Relaxed crystal structures

CuB2O4 (I-42d), relaxed in r2SCAN+U:
{"group": "I-42d", "cell": {"a": 11.491, "c": 5.627}, "sites": [["Cu", "4b", 0, 0, 0.5], ["Cu", "8d", 0.0818, 0.25, 0.125], ["B", "16e", 0.1851, 0.1478, 0.6973], ["B", "8d", 0.5004, 0.25, 0.125], ["O", "16e", 0.1589, 0.0696, 0.495], ["O", "8d", 0.2474, 0.25, 0.125], ["O", "8d", 0.9161, 0.25, 0.125], ["O", "16e", 0.0739, 0.1878, 0.7976]]}

CuBe4O5 (P42/mmc), relaxed in r2SCAN+U:
{"group": "P4_2/mmc", "cell": {"a": 2.729, "c": 20.31}, "sites": [["Cu", "2c", 0, 0.5, 0], ["Be", "4i", 0, 0.5, 0.3882], ["Be", "4i", 0, 0.5, 0.204], ["O", "4g", 0, 0, 0.0668], ["O", "4h", 0.5, 0.5, 0.1579], ["O", "2e", 0, 0, 0.25]]}

Cu3Be2B6O14 (P-43m), relaxed in r2SCAN+U:
{"group": "P-43m", "cell": {"a": 7.329}, "sites": [["Cu", "6f", 0.2849, 0, 0], ["Be", "4e", 0.3706, 0.3706, 0.3706], ["B", "12i", 0.3616, 0.3616, 0.8702], ["O", "12i", 0.2619, 0.2619, 0.9934], ["O", "12i", 0.2514, 0.2514, 0.5179], ["O", "3c", 0, 0.5, 0.5], ["O", "1b", 0.5, 0.5, 0.5]]}

CuBe4O5 (P-4m2), relaxed in r2SCAN+U:
{"group": "P-4m2", "cell": {"a": 2.728, "c": 20.322}, "sites": [["Cu", "2g", 0, 0.5, 0.0661], ["Be", "2g", 0, 0.5, 0.8223], ["Be", "2g", 0, 0.5, 0.2698], ["Be", "2g", 0, 0.5, 0.6381], ["Be", "2g", 0, 0.5, 0.454], ["O", "1a", 0, 0, 0], ["O", "2e", 0, 0, 0.1327], ["O", "2f", 0.5, 0.5, 0.2238], ["O", "2e", 0, 0, 0.3159], ["O", "2f", 0.5, 0.5, 0.4079], ["O", "1d", 0, 0, 0.5]]}

Cu2Be4SiO8 (P42/mcm), relaxed in r2SCAN+U:
{"group": "P4_2/mcm", "cell": {"a": 3.929, "c": 16.697}, "sites": [["Cu", "2a", 0, 0, 0], ["Cu", "2c", 0.5, 0.5, 0], ["Si", "2b", 0, 0, 0.25], ["Be", "8k", 0, 0.5, 0.1345], ["O", "8o", 0.2539, 0.2539, 0.0804], ["O", "8o", 0.2306, 0.2306, 0.3111]]}

CuBe2AlO4 (P-3m1), relaxed in r2SCAN+U:
{"group": "P-3m1", "cell": {"a": 2.767, "c": 10.023}, "sites": [["Al", "1a", 0, 0, 0], ["Cu", "1b", 0, 0, 0.5], ["Be", "2d", "1/3", "2/3", 0.2622], ["O", "2d", "1/3", "2/3", 0.099], ["O", "2c", 0, 0, 0.3114]]}

CuBe4O5 (C2), relaxed in r2SCAN+U:
{"group": "C2", "cell": {"a": 8.661, "b": 4.023, "c": 6.063, "beta": 133.61}, "sites": [["Cu", "2a", 0, 0, 0], ["Be", "4c", 0.0988, 0.4937, 0.7948], ["Be", "4c", 0.1922, 0.0013, 0.5949], ["O", "2b", 0, 0.7467, 0.5], ["O", "4c", 0.1158, 0.2886, 0.3317], ["O", "4c", 0.2261, 0.7088, 0.1137]]}

ZnBe4O5 (I-4), relaxed in r2SCAN+U:
{"group": "I-4", "cell": {"a": 6.211, "c": 3.977}, "sites": [["Zn", "2a", 0, 0, 0], ["Be", "8g", 0.0973, 0.306, 0.5043], ["O", "2c", 0, 0.5, 0.25], ["O", "8g", 0.1146, 0.7783, 0.7123]]}

CuBe4O5 (P-4m2), relaxed in r2SCAN+U:
{"group": "P-4m2", "cell": {"a": 2.728, "c": 40.648}, "sites": [["Cu", "2g", 0, 0.5, 0.0328], ["Cu", "2g", 0, 0.5, 0.901], ["Be", "2g", 0, 0.5, 0.1548], ["Be", "2g", 0, 0.5, 0.2468], ["Be", "2g", 0, 0.5, 0.3389], ["Be", "2g", 0, 0.5, 0.431], ["Be", "2g", 0, 0.5, 0.523], ["Be", "2g", 0, 0.5, 0.6151], ["Be", "2g", 0, 0.5, 0.7071], ["Be", "2g", 0, 0.5, 0.7992], ["O", "1a", 0, 0, 0], ["O", "1d", 0, 0, 0.5], ["O", "2e", 0, 0, 0.0659], ["O", "2e", 0, 0, 0.1323], ["O", "2e", 0, 0, 0.2238], ["O", "2e", 0, 0, 0.3159], ["O", "2e", 0, 0, 0.4079], ["O", "2f", 0.5, 0.5, 0.1778], ["O", "2f", 0.5, 0.5, 0.2699], ["O", "2f", 0.5, 0.5, 0.3619], ["O", "2f", 0.5, 0.5, 0.454]]}
